Relaxed surfaces of Nb2Au (P4/nmm)

Miller indices refer to the conventional cell with roughly a = 3.4 Å, c = 9.6 Å. A slab's termination, or an adsorbate's site, needn't be the most stable one. Unless it was free, the lattice is the bulk crystal's, which may come from another functional.

A (001) slab (2 Au and 4 Nb atoms), relaxed in RPBE:
6
Lattice="3.4061 0 0 0 3.4061 0 0 0 22.6499" pbc="T T F"
Au 0.852 0.852 7.378
Nb 2.555 2.555 8.948
Nb 0.852 0.852 10.511
Nb 2.555 2.555 12.138
Nb 0.852 0.852 13.702
Au 2.555 2.555 15.271

A (001) slab with H added as an adsorbate (8 Au, 1 H and 16 Nb atoms), relaxed in RPBE with the first 12 atoms held:
25
Lattice="6.8122 0 0 0 6.8122 0 0 0 22.6499" pbc="T T F"
Au 0.852 0.852 6.128
Au 4.258 0.852 6.128
Au 0.852 4.258 6.128
Au 4.258 4.258 6.128
Nb 2.555 2.555 7.698
Nb 5.961 2.555 7.698
Nb 2.555 5.961 7.698
Nb 5.961 5.961 7.698
Nb 0.852 0.852 9.261
Nb 4.258 0.852 9.261
Nb 0.852 4.258 9.261
Nb 4.258 4.258 9.261
Nb 2.542 2.555 10.862
Nb 5.973 2.555 10.862
Nb 2.575 5.961 10.876
Nb 5.94 5.961 10.876
Nb 4.258 0.903 12.428
Nb 4.258 4.206 12.428
Nb 0.852 0.586 12.527
Nb 0.852 4.524 12.527
Au 2.402 2.555 13.93
Au 6.113 2.555 13.93
H 0.852 5.961 14.076
Au 2.853 5.961 14.188
Au 5.662 5.961 14.188

A (001) slab with H added as an adsorbate (8 Au, 1 H and 16 Nb atoms), relaxed in RPBE with the first 12 atoms held:
25
Lattice="6.8122 0 0 0 6.8122 0 0 0 22.6499" pbc="T T F"
Au 0.852 0.852 6.128
Au 4.258 0.852 6.128
Au 0.852 4.258 6.128
Au 4.258 4.258 6.128
Nb 2.555 2.555 7.698
Nb 5.961 2.555 7.698
Nb 2.555 5.961 7.698
Nb 5.961 5.961 7.698
Nb 0.852 0.852 9.261
Nb 4.258 0.852 9.261
Nb 0.852 4.258 9.261
Nb 4.258 4.258 9.261
Nb 2.549 2.543 10.899
Nb 5.966 2.543 10.899
Nb 2.549 5.964 10.874
Nb 5.966 5.964 10.874
Nb 4.258 0.797 12.439
Nb 0.852 4.315 12.418
Nb 4.258 4.27 12.431
Nb 0.852 0.811 12.554
Au 2.613 2.587 13.985
Au 5.902 2.587 13.985
Au 2.601 5.875 14.069
Au 5.914 5.875 14.069
H 0.852 1.783 14.437

A (001) slab with H added as an adsorbate (8 Au, 1 H and 16 Nb atoms), relaxed in RPBE with the first 12 atoms held:
25
Lattice="6.8122 0 0 0 6.8122 0 0 0 22.6499" pbc="T T F"
Au 0.852 0.852 6.128
Au 4.258 0.852 6.128
Au 0.852 4.258 6.128
Au 4.258 4.258 6.128
Nb 2.555 2.555 7.698
Nb 5.961 2.555 7.698
Nb 2.555 5.961 7.698
Nb 5.961 5.961 7.698
Nb 0.852 0.852 9.261
Nb 4.258 0.852 9.261
Nb 0.852 4.258 9.261
Nb 4.258 4.258 9.261
Nb 2.541 2.544 10.891
Nb 5.963 2.552 10.902
Nb 2.546 5.969 10.864
Nb 5.971 5.974 10.891
Nb 4.215 0.818 12.426
Nb 0.885 4.3 12.426
Nb 4.224 4.292 12.422
Nb 0.879 0.824 12.581
Au 5.9 2.615 13.944
Au 2.666 2.599 14.03
Au 5.916 5.849 14.03
Au 2.614 5.902 14.1
H 0.353 1.35 14.475

A (001) slab with H added as an adsorbate (8 Au, 1 H and 16 Nb atoms), relaxed in RPBE with the first 12 atoms held:
25
Lattice="6.8122 0 0 0 6.8122 0 0 0 22.6499" pbc="T T F"
Au 0.852 0.852 6.128
Au 4.258 0.852 6.128
Au 0.852 4.258 6.128
Au 4.258 4.258 6.128
Nb 2.555 2.555 7.698
Nb 5.961 2.555 7.698
Nb 2.555 5.961 7.698
Nb 5.961 5.961 7.698
Nb 0.852 0.852 9.261
Nb 4.258 0.852 9.261
Nb 0.852 4.258 9.261
Nb 4.258 4.258 9.261
Nb 2.548 2.548 10.888
Nb 5.968 2.548 10.888
Nb 2.548 5.968 10.888
Nb 5.968 5.968 10.888
Nb 4.258 0.852 12.418
Nb 0.852 4.258 12.418
Nb 4.258 4.258 12.451
Nb 0.852 0.852 12.563
Au 2.606 2.606 14.021
Au 5.909 2.606 14.021
Au 2.606 5.909 14.021
Au 5.909 5.909 14.021
H 0.852 0.852 14.508

A (001) slab with Cl added as an adsorbate (8 Au, 1 Cl and 16 Nb atoms), relaxed in RPBE with the first 12 atoms held:
25
Lattice="6.8122 0 0 0 6.8122 0 0 0 22.6499" pbc="T T F"
Au 0.852 0.852 6.128
Au 4.258 0.852 6.128
Au 0.852 4.258 6.128
Au 4.258 4.258 6.128
Nb 2.555 2.555 7.698
Nb 5.961 2.555 7.698
Nb 2.555 5.961 7.698
Nb 5.961 5.961 7.698
Nb 0.852 0.852 9.261
Nb 4.258 0.852 9.261
Nb 0.852 4.258 9.261
Nb 4.258 4.258 9.261
Nb 2.53 2.532 10.892
Nb 5.984 2.532 10.893
Nb 2.531 5.985 10.892
Nb 5.984 5.985 10.892
Nb 4.254 0.851 12.396
Nb 0.85 4.259 12.396
Nb 4.254 4.257 12.365
Nb 0.849 0.85 12.631
Au 2.704 2.706 14.006
Au 5.806 2.707 14.004
Au 2.705 5.808 14.007
Au 5.805 5.807 14.004
Cl 0.84 0.858 15.304

A (001) slab with Cl added as an adsorbate (8 Au, 1 Cl and 16 Nb atoms), relaxed in RPBE with the first 12 atoms held:
25
Lattice="6.8122 0 0 0 6.8122 0 0 0 22.6499" pbc="T T F"
Au 0.852 0.852 6.128
Au 4.258 0.852 6.128
Au 0.852 4.258 6.128
Au 4.258 4.258 6.128
Nb 2.555 2.555 7.698
Nb 5.961 2.555 7.698
Nb 2.555 5.961 7.698
Nb 5.961 5.961 7.698
Nb 0.852 0.852 9.261
Nb 4.258 0.852 9.261
Nb 0.852 4.258 9.261
Nb 4.258 4.258 9.261
Nb 5.96 2.549 10.881
Nb 2.554 2.556 10.912
Nb 2.554 5.959 10.912
Nb 5.96 5.966 10.881
Nb 0.78 0.852 12.429
Nb 4.325 0.852 12.426
Nb 0.874 4.258 12.44
Nb 4.228 4.258 12.442
Au 2.556 2.612 14.034
Au 5.952 2.621 14.045
Au 2.556 5.903 14.034
Au 5.952 5.894 14.045
Cl 2.485 0.852 15.917
